Relaxed structures from a DFT study of CHNH2 adsorbed on Sc/Si-terminated ScSi(010) (axes c < a < b)

They can include metastable forms and reference structures, such as a clean host or a free molecule. Learned potentials proposed many of the starting structures, and made any amorphous part.

A slab (CH3NSc32Si32), relaxed in rev-vdW-DF2 with the first 32 atoms held:
69
Lattice="10.8048 0 0 -0.896 10.7675 0 0 0 25" pbc="T T F"
Sc 0.619 0.673 6
Sc 6.022 0.673 6
Sc 3.096 3.365 6
Sc 8.499 3.365 6
Sc 0.171 6.057 6
Sc 5.574 6.057 6
Sc 2.648 8.749 6
Sc 8.051 8.749 6
Si 3.321 0.673 6.562
Si 8.723 0.673 6.562
Si 0.395 3.365 6.562
Si 5.798 3.365 6.562
Si 2.873 6.057 6.562
Si 8.275 6.057 6.562
Si -0.053 8.749 6.562
Si 5.35 8.749 6.562
Si 4.559 2.019 8.182
Si 9.961 2.019 8.182
Si 1.634 4.711 8.182
Si 7.036 4.711 8.182
Si 4.111 7.403 8.182
Si 9.514 7.403 8.182
Si 1.186 10.095 8.182
Si 6.588 10.095 8.182
Sc 1.858 2.019 8.744
Sc 7.26 2.019 8.744
Sc 4.335 4.711 8.744
Sc 9.738 4.711 8.744
Sc 1.41 7.403 8.744
Sc 6.812 7.403 8.744
Sc 3.887 10.095 8.744
Sc 9.289 10.095 8.744
Sc 4.542 1.997 10.926
Sc 9.937 2.022 10.938
Sc 1.618 4.697 10.927
Sc 9.528 7.411 10.929
Sc 1.188 10.07 10.936
Sc 6.594 10.114 10.928
Sc 7.02 4.728 10.966
Sc 4.13 7.38 10.974
Si 1.833 1.996 11.455
Si 7.238 2.031 11.518
Si 4.336 4.705 11.517
Si 9.726 4.713 11.5
Si 1.425 7.384 11.521
Si 6.829 7.418 11.46
Si 3.887 10.081 11.498
Si 9.289 10.098 11.487
Si 0.612 0.667 13.149
Si 3.035 3.308 13.064
Si 8.056 8.755 13.135
Si 6.009 0.682 13.154
Si 8.477 3.372 13.181
Si 0.176 6.047 13.158
Si 5.612 6.071 13.226
Si 2.655 8.727 13.177
Sc 3.306 0.652 13.558
Sc 8.723 0.668 13.573
Sc 0.379 3.353 13.567
Sc 8.281 6.078 13.565
Sc -0.056 8.751 13.572
Sc 5.367 8.751 13.562
Sc 5.739 3.425 13.676
Sc 2.931 5.976 13.695
C 4.598 5.279 15.08
N 4.824 3.934 15.665
H 5.208 5.979 15.674
H 3.953 3.415 15.801
H 5.364 3.941 16.535

A slab (CH3NSc32Si32), relaxed in rev-vdW-DF2 with the first 32 atoms held:
69
Lattice="10.8048 0 0 -0.896 10.7675 0 0 0 25" pbc="T T F"
Sc 0.619 0.673 6
Sc 6.022 0.673 6
Sc 3.096 3.365 6
Sc 8.499 3.365 6
Sc 0.171 6.057 6
Sc 5.574 6.057 6
Sc 2.648 8.749 6
Sc 8.051 8.749 6
Si 3.321 0.673 6.562
Si 8.723 0.673 6.562
Si 0.395 3.365 6.562
Si 5.798 3.365 6.562
Si 2.873 6.057 6.562
Si 8.275 6.057 6.562
Si -0.053 8.749 6.562
Si 5.35 8.749 6.562
Si 4.559 2.019 8.182
Si 9.961 2.019 8.182
Si 1.634 4.711 8.182
Si 7.036 4.711 8.182
Si 4.111 7.403 8.182
Si 9.514 7.403 8.182
Si 1.186 10.095 8.182
Si 6.588 10.095 8.182
Sc 1.858 2.019 8.744
Sc 7.26 2.019 8.744
Sc 4.335 4.711 8.744
Sc 9.738 4.711 8.744
Sc 1.41 7.403 8.744
Sc 6.812 7.403 8.744
Sc 3.887 10.095 8.744
Sc 9.289 10.095 8.744
Sc 4.556 2.02 10.934
Sc 9.96 2.018 10.943
Sc 7.021 4.725 10.924
Sc 4.112 7.404 10.937
Sc 9.512 7.405 10.939
Sc 1.204 10.078 10.917
Sc 1.622 4.694 10.954
Sc 6.6 10.104 10.955
Si 1.858 2.006 11.499
Si 7.252 2.018 11.497
Si 4.314 4.708 11.5
Si 9.735 4.715 11.498
Si 1.409 7.38 11.5
Si 6.813 7.421 11.502
Si 3.91 10.098 11.502
Si 9.297 10.098 11.509
Si 0.674 0.624 13.093
Si 8.443 3.419 13.064
Si 6.046 0.682 13.168
Si 3.058 3.356 13.164
Si 0.163 6.028 13.17
Si 5.561 6.067 13.159
Si 2.663 8.736 13.152
Si 8.057 8.784 13.174
Sc 3.335 0.655 13.57
Sc 5.766 3.378 13.561
Sc 2.863 6.045 13.593
Sc 8.258 6.079 13.573
Sc -0.03 8.732 13.567
Sc 5.357 8.757 13.592
Sc 8.849 0.802 13.778
Sc 0.262 3.222 13.802
C 10.2 1.952 15.388
H 0.079 1.216 15.847
N 8.87 1.682 15.896
H 8.259 2.501 15.941
H 8.803 1.139 16.76

A slab (CH3NSc32Si32), relaxed in rev-vdW-DF2 with the first 32 atoms held:
69
Lattice="10.8048 0 0 -0.896 10.7675 0 0 0 25" pbc="T T F"
Sc 0.619 0.673 6
Sc 6.022 0.673 6
Sc 3.096 3.365 6
Sc 8.499 3.365 6
Sc 0.171 6.057 6
Sc 5.574 6.057 6
Sc 2.648 8.749 6
Sc 8.051 8.749 6
Si 3.321 0.673 6.562
Si 8.723 0.673 6.562
Si 0.395 3.365 6.562
Si 5.798 3.365 6.562
Si 2.873 6.057 6.562
Si 8.275 6.057 6.562
Si -0.053 8.749 6.562
Si 5.35 8.749 6.562
Si 4.559 2.019 8.182
Si 9.961 2.019 8.182
Si 1.634 4.711 8.182
Si 7.036 4.711 8.182
Si 4.111 7.403 8.182
Si 9.514 7.403 8.182
Si 1.186 10.095 8.182
Si 6.588 10.095 8.182
Sc 1.858 2.019 8.744
Sc 7.26 2.019 8.744
Sc 4.335 4.711 8.744
Sc 9.738 4.711 8.744
Sc 1.41 7.403 8.744
Sc 6.812 7.403 8.744
Sc 3.887 10.095 8.744
Sc 9.289 10.095 8.744
Sc 4.555 2.023 10.94
Sc 9.956 1.997 10.942
Sc 1.633 4.705 10.937
Sc 7.019 4.709 10.938
Sc 4.135 7.408 10.936
Sc 9.512 7.409 10.946
Sc 1.182 10.104 10.939
Sc 6.589 10.093 10.942
Si 1.853 2.018 11.504
Si 7.256 2.016 11.499
Si 4.329 4.715 11.499
Si 9.707 4.664 11.473
Si 1.443 7.414 11.487
Si 6.817 7.403 11.493
Si 3.887 10.099 11.489
Si 9.291 10.089 11.502
Si 0.16 6.055 12.988
Si 3.097 3.366 13.14
Si 2.657 8.769 13.147
Si 0.615 0.671 13.173
Si 6.018 0.673 13.16
Si 8.493 3.362 13.165
Si 5.571 6.06 13.159
Si 8.05 8.75 13.176
Sc 8.257 6.058 13.547
Sc 3.32 0.678 13.574
Sc 8.719 0.67 13.579
Sc 0.393 3.383 13.639
Sc 5.793 3.364 13.575
Sc 2.815 6.068 13.614
Sc -0.044 8.746 13.584
Sc 5.349 8.745 13.577
C 0.852 5.974 14.826
N 0.482 4.692 15.53
H 0.578 6.853 15.463
H 10.391 4.74 16.033
H 1.201 4.451 16.22

A slab (CH3NSc32Si32), relaxed in rev-vdW-DF2 with the first 32 atoms held:
69
Lattice="10.8048 0 0 -0.896 10.7675 0 0 0 25" pbc="T T F"
Sc 0.619 0.673 6
Sc 6.022 0.673 6
Sc 3.096 3.365 6
Sc 8.499 3.365 6
Sc 0.171 6.057 6
Sc 5.574 6.057 6
Sc 2.648 8.749 6
Sc 8.051 8.749 6
Si 3.321 0.673 6.562
Si 8.723 0.673 6.562
Si 0.395 3.365 6.562
Si 5.798 3.365 6.562
Si 2.873 6.057 6.562
Si 8.275 6.057 6.562
Si -0.053 8.749 6.562
Si 5.35 8.749 6.562
Si 4.559 2.019 8.182
Si 9.961 2.019 8.182
Si 1.634 4.711 8.182
Si 7.036 4.711 8.182
Si 4.111 7.403 8.182
Si 9.514 7.403 8.182
Si 1.186 10.095 8.182
Si 6.588 10.095 8.182
Sc 1.858 2.019 8.744
Sc 7.26 2.019 8.744
Sc 4.335 4.711 8.744
Sc 9.738 4.711 8.744
Sc 1.41 7.403 8.744
Sc 6.812 7.403 8.744
Sc 3.887 10.095 8.744
Sc 9.289 10.095 8.744
Sc 4.553 2.018 10.936
Sc 9.971 2.016 10.939
Sc 1.638 4.708 10.94
Sc 7.04 4.736 10.936
Sc 4.11 7.386 10.938
Sc 9.511 7.403 10.942
Sc 1.165 10.088 10.942
Sc 6.594 10.093 10.946
Si 1.857 2.015 11.503
Si 7.268 2.053 11.487
Si 4.339 4.706 11.499
Si 9.741 4.711 11.489
Si 1.407 7.398 11.499
Si 6.812 7.408 11.494
Si 3.843 10.061 11.473
Si 9.284 10.096 11.501
Si 6.02 0.663 12.991
Si 3.097 3.366 13.139
Si 8.517 3.375 13.148
Si 0.618 0.669 13.172
Si 0.171 6.054 13.16
Si 5.577 6.055 13.16
Si 2.646 8.743 13.166
Si 8.052 8.748 13.176
Sc 5.352 8.731 13.548
Sc 3.337 0.673 13.637
Sc 8.721 0.682 13.583
Sc 5.813 3.31 13.613
Sc 0.4 3.365 13.574
Sc 2.872 6.052 13.575
Sc 8.271 6.056 13.577
Sc -0.055 8.745 13.579
C 5.873 1.347 14.829
N 4.622 0.88 15.531
H 6.769 1.142 15.467
H 3.844 10.764 16.043
H 4.318 1.585 16.211

A slab (CH3NSc32Si32), relaxed in rev-vdW-DF2 with the first 32 atoms held:
69
Lattice="10.8048 0 0 -0.896 10.7675 0 0 0 25" pbc="T T F"
Sc 0.619 0.673 6
Sc 6.022 0.673 6
Sc 3.096 3.365 6
Sc 8.499 3.365 6
Sc 0.171 6.057 6
Sc 5.574 6.057 6
Sc 2.648 8.749 6
Sc 8.051 8.749 6
Si 3.321 0.673 6.562
Si 8.723 0.673 6.562
Si 0.395 3.365 6.562
Si 5.798 3.365 6.562
Si 2.873 6.057 6.562
Si 8.275 6.057 6.562
Si -0.053 8.749 6.562
Si 5.35 8.749 6.562
Si 4.559 2.019 8.182
Si 9.961 2.019 8.182
Si 1.634 4.711 8.182
Si 7.036 4.711 8.182
Si 4.111 7.403 8.182
Si 9.514 7.403 8.182
Si 1.186 10.095 8.182
Si 6.588 10.095 8.182
Sc 1.858 2.019 8.744
Sc 7.26 2.019 8.744
Sc 4.335 4.711 8.744
Sc 9.738 4.711 8.744
Sc 1.41 7.403 8.744
Sc 6.812 7.403 8.744
Sc 3.887 10.095 8.744
Sc 9.289 10.095 8.744
Sc 4.574 2.004 10.924
Sc 1.633 4.708 10.943
Sc 7.039 4.71 10.939
Sc 9.496 7.419 10.917
Sc 1.187 10.091 10.934
Sc 6.589 10.095 10.937
Sc 9.969 2.031 10.955
Sc 4.096 7.39 10.954
Si 1.857 2.01 11.496
Si 7.278 2.021 11.502
Si 4.34 4.709 11.498
Si 9.741 4.719 11.509
Si 1.397 7.401 11.5
Si 6.79 7.4 11.5
Si 3.886 10.073 11.5
Si 9.292 10.117 11.502
Si 3.155 3.313 13.063
Si 0.118 6.107 13.095
Si 0.627 0.698 13.169
Si 6.033 0.661 13.159
Si 8.533 3.374 13.174
Si 5.545 6.046 13.17
Si 2.643 8.71 13.164
Si 8.037 8.762 13.152
Sc 3.336 0.643 13.561
Sc 8.731 0.681 13.593
Sc 5.821 3.349 13.573
Sc 8.255 6.077 13.567
Sc 5.339 8.738 13.593
Sc -0.072 8.761 13.57
Sc 0.513 3.5 13.778
Sc 2.741 5.912 13.801
C 1.546 4.944 15.388
H 0.754 5.561 15.849
H 2.258 3.055 15.937
N 1.391 3.596 15.895
H 0.856 3.479 16.758
